Relaxed structures from a DFT study of gaseous AlH(NMe3); name: hydrido(trimethylamine)aluminium

They can include metastable forms and fragments. An ion may have rearranged or come apart. Learned potentials proposed many of the starting structures.

The neutral form of AlH(NMe3) (1 Al, 3 C, 10 H and 1 N atoms, singlet), relaxed in ωB97X-D3(BJ):
15
pbc="F F F"
Al 0.697 -1.897 -1.176
H -0.925 -1.982 -1.572
C -0.838 -0.51 0.969
N 0.146 -0.107 -0.044
C -0.431 0.855 -0.992
C 1.346 0.454 0.595
H -1.732 -0.901 0.467
H -1.114 0.34 1.62
H -0.408 -1.307 1.596
H -1.337 0.423 -1.436
H 0.296 1.054 -1.795
H -0.676 1.811 -0.494
H 1.097 1.361 1.175
H 1.79 -0.297 1.263
H 2.089 0.704 -0.175

The cation of AlH(NMe3) (1 Al, 3 C, 10 H and 1 N atoms, charge +1, doublet), relaxed in ωB97X-D3(BJ):
15
pbc="F F F"
Al 0.151 -2.151 0.15
H 1.687 -2.418 -0.152
C 0.295 0.241 -1.338
N -0.105 -0.178 0.037
C 0.806 0.444 1.042
C -1.514 0.229 0.305
H -0.368 -0.233 -2.077
H 1.336 -0.059 -1.528
H 0.21 1.334 -1.434
H 0.519 0.12 2.054
H 1.843 0.143 0.838
H 0.73 1.541 0.987
H -1.606 1.323 0.232
H -1.806 -0.093 1.314
H -2.18 -0.242 -0.431

The anion of AlH(NMe3) (1 Al, 3 C, 10 H and 1 N atoms, charge -1, doublet), relaxed in ωB97X-D3(BJ):
15
pbc="F F F"
Al 0.625 0.495 -3.539
H 2.098 -0.261 -3.17
C 0.062 0.403 1.806
N -0.311 -0.465 0.705
C 0.788 -0.602 -0.245
C -1.51 0.025 0.04
H -0.763 0.465 2.535
H 0.946 -0.004 2.323
H 0.306 1.438 1.473
H 1.665 -1.044 0.256
H 0.497 -1.266 -1.072
H 1.098 0.369 -0.688
H -2.348 0.058 0.757
H -1.781 -0.649 -0.787
H -1.372 1.038 -0.395
